Relaxed crystal structures

HfNb2B4 (Immm), relaxed in r2SCAN:
{"group": "Immm", "cell": {"a": 3.164, "b": 3.358, "c": 14.168}, "sites": [["Hf", "2a", 0, 0, 0], ["Nb", "4j", 0.5, 0, 0.1859], ["B", "4i", 0, 0, 0.4352], ["B", "4j", 0.5, 0, 0.367]]}

Mo2MnB4 (Immm), relaxed in r2SCAN:
{"group": "Immm", "cell": {"a": 3.069, "b": 3.145, "c": 13.662}, "sites": [["Mn", "2a", 0, 0, 0], ["Mo", "4j", 0.5, 0, 0.1841], ["B", "4i", 0, 0, 0.4367], ["B", "4j", 0.5, 0, 0.3667]]}

Mo2MnB4 (Immm), no spin, relaxed in r2SCAN:
{"group": "Immm", "cell": {"a": 3.031, "b": 3.107, "c": 13.495}, "sites": [["Mn", "2a", 0, 0, 0], ["Mo", "4j", 0.5, 0, 0.1834], ["B", "4i", 0, 0, 0.4385], ["B", "4j", 0.5, 0, 0.3708]]}

V12B16H (Cmm2), relaxed in r2SCAN:
{"group": "Cmm2", "cell": {"a": 5.951, "b": 6.061, "c": 13.214}, "sites": [["V", "2a", 0, 0, 0], ["V", "2b", 0, 0.5, -0.0002], ["V", "4c", 0.25, 0.25, 0.5018], ["V", "4d", 0.2545, 0, 0.1866], ["V", "4d", 0.2499, 0, 0.8132], ["V", "4e", 0, 0.2531, 0.3151], ["V", "4e", 0, 0.2499, 0.6886], ["B", "2a", 0, 0, 0.4368], ["B", "2a", 0, 0, 0.5674], ["B", "2b", 0, 0.5, 0.4376], ["B", "2b", 0, 0.5, 0.5678], ["B", "4c", 0.25, 0.25, 0.9343], ["B", "4c", 0.25, 0.25, 0.0651], ["B", "4d", 0.2518, 0, 0.3671], ["B", "4d", 0.2499, 0, 0.6383], ["B", "4e", 0, 0.25, 0.8636], ["B", "4e", 0, 0.2535, 0.1346], ["H", "2a", 0, 0, 0.249]]}

VCr2B4 (Immm), relaxed in r2SCAN:
{"group": "Immm", "cell": {"a": 2.947, "b": 2.986, "c": 12.991}, "sites": [["V", "2a", 0, 0, 0], ["Cr", "4j", 0.5, 0, 0.186], ["B", "4i", 0, 0, 0.4333], ["B", "4j", 0.5, 0, 0.3604]]}

V4Cr8B16H (Cmm2), no spin, relaxed in r2SCAN:
{"group": "Cmm2", "cell": {"a": 5.884, "b": 5.885, "c": 13.084}, "sites": [["V", "2a", 0, 0, 0], ["V", "2b", 0, 0.5, -0.0008], ["V", "4c", 0.25, 0.25, 0.5039], ["Cr", "4d", 0.2585, 0, 0.1852], ["Cr", "4d", 0.25, 0, 0.8141], ["Cr", "4e", 0, 0.2514, 0.3186], ["Cr", "4e", 0, 0.2499, 0.6895], ["B", "2a", 0, 0, 0.4371], ["B", "2a", 0, 0, 0.5699], ["B", "2b", 0, 0.5, 0.4377], ["B", "2b", 0, 0.5, 0.5703], ["B", "4c", 0.25, 0.25, 0.9336], ["B", "4c", 0.25, 0.25, 0.0667], ["B", "4d", 0.2524, 0, 0.3653], ["B", "4d", 0.2499, 0, 0.6422], ["B", "4e", 0, 0.2499, 0.8615], ["B", "4e", 0, 0.2523, 0.1378], ["H", "2a", 0, 0, 0.2452]]}

TiMo2B4 (Immm), relaxed in r2SCAN:
{"group": "Immm", "cell": {"a": 3.069, "b": 3.162, "c": 13.722}, "sites": [["Ti", "2a", 0, 0, 0], ["Mo", "4j", 0.5, 0, 0.1865], ["B", "4i", 0, 0, 0.4361], ["B", "4j", 0.5, 0, 0.3683]]}

VW2B4 (P42/mmc), relaxed in r2SCAN:
{"group": "P4_2/mmc", "cell": {"a": 3.078, "c": 13.708}, "sites": [["V", "2a", 0, 0, 0], ["W", "4i", 0, 0.5, 0.1851], ["B", "4h", 0.5, 0.5, 0.0624], ["B", "4i", 0, 0.5, 0.3693]]}

ScW2B4 (Immm), relaxed in r2SCAN:
{"group": "Immm", "cell": {"a": 3.11, "b": 3.269, "c": 13.751}, "sites": [["Sc", "2a", 0, 0, 0], ["W", "4j", 0.5, 0, 0.1877], ["B", "4i", 0, 0, 0.4331], ["B", "4j", 0.5, 0, 0.3638]]}

W2AlB4 (Immm), relaxed in r2SCAN:
{"group": "Immm", "cell": {"a": 3.066, "b": 3.195, "c": 13.519}, "sites": [["Al", "2a", 0, 0, 0], ["W", "4j", 0.5, 0, 0.1851], ["B", "4i", 0, 0, 0.4368], ["B", "4j", 0.5, 0, 0.366]]}

TiW2B4 (Pmma), relaxed in r2SCAN:
{"group": "Pmma", "cell": {"a": 3.064, "b": 3.178, "c": 13.72}, "sites": [["Ti", "2e", 0.25, 0, 0.0967], ["W", "2e", 0.25, 0, 0.7185], ["W", "2f", 0.25, 0.5, 0.4106], ["B", "2f", 0.25, 0.5, 0.9687], ["B", "2f", 0.25, 0.5, 0.8411], ["B", "2f", 0.25, 0.5, 0.2277], ["B", "2e", 0.25, 0, 0.5377]]}

Ti4W8B16H (Cm), no spin, relaxed in r2SCAN:
{"group": "Cm", "cell": {"a": 6.364, "b": 6.157, "c": 13.742, "beta": 90.07}, "sites": [["Ti", "2a", 0.0001, 0, -0.0001], ["Ti", "2a", 0.5, 0, 0], ["Ti", "4b", 0.2515, 0.2552, 0.5027], ["W", "4b", -0.0001, 0.2503, 0.1856], ["W", "4b", -0.0001, 0.2499, 0.8144], ["W", "2a", 0.2506, 0, 0.3108], ["W", "2a", 0.7511, 0, 0.3134], ["W", "2a", 0.2496, 0, 0.688], ["W", "2a", 0.7494, 0, 0.6884], ["B", "2a", -0.0059, 0, 0.4374], ["B", "2a", 0.5078, 0, 0.4366], ["B", "2a", -0.0032, 0, 0.5669], ["B", "2a", 0.4998, 0, 0.5654], ["B", "4b", 0.2504, 0.25, 0.9364], ["B", "4b", 0.2495, 0.2501, 0.0636], ["B", "4b", -0.0024, 0.2523, 0.367], ["B", "4b", 0.0002, 0.2503, 0.6345], ["B", "2a", 0.2494, 0, 0.8681], ["B", "2a", 0.7494, 0, 0.8681], ["B", "2a", 0.2505, 0, 0.1316], ["B", "2a", 0.7507, 0, 0.1319], ["H", "2a", 0.216, 0, 0.4419]]}

TaW2B4 (Immm), relaxed in r2SCAN:
{"group": "Immm", "cell": {"a": 3.092, "b": 3.203, "c": 13.857}, "sites": [["Ta", "2a", 0, 0, 0], ["W", "4j", 0.5, 0, 0.1857], ["B", "4i", 0, 0, 0.4343], ["B", "4j", 0.5, 0, 0.3646]]}

TiW2B4 (Immm), relaxed in r2SCAN:
{"group": "Immm", "cell": {"a": 3.066, "b": 3.181, "c": 41.121}, "sites": [["Ti", "2a", 0, 0, 0], ["Ti", "4j", 0.5, 0, 0.064], ["W", "4i", 0, 0, 0.1259], ["W", "4i", 0, 0, 0.3315], ["W", "4j", 0.5, 0, 0.2719], ["B", "4i", 0, 0, 0.4787], ["B", "4j", 0.5, 0, 0.4577], ["B", "4j", 0.5, 0, 0.4151], ["B", "4i", 0, 0, 0.3922], ["B", "4i", 0, 0, 0.1861], ["B", "4j", 0.5, 0, 0.2111]]}

TiW2B4 (P42/mmc), relaxed in r2SCAN:
{"group": "P4_2/mmc", "cell": {"a": 3.121, "c": 13.694}, "sites": [["Ti", "2a", 0, 0, 0], ["W", "4i", 0, 0.5, 0.1867], ["B", "4h", 0.5, 0.5, 0.0635], ["B", "4i", 0, 0.5, 0.3677]]}
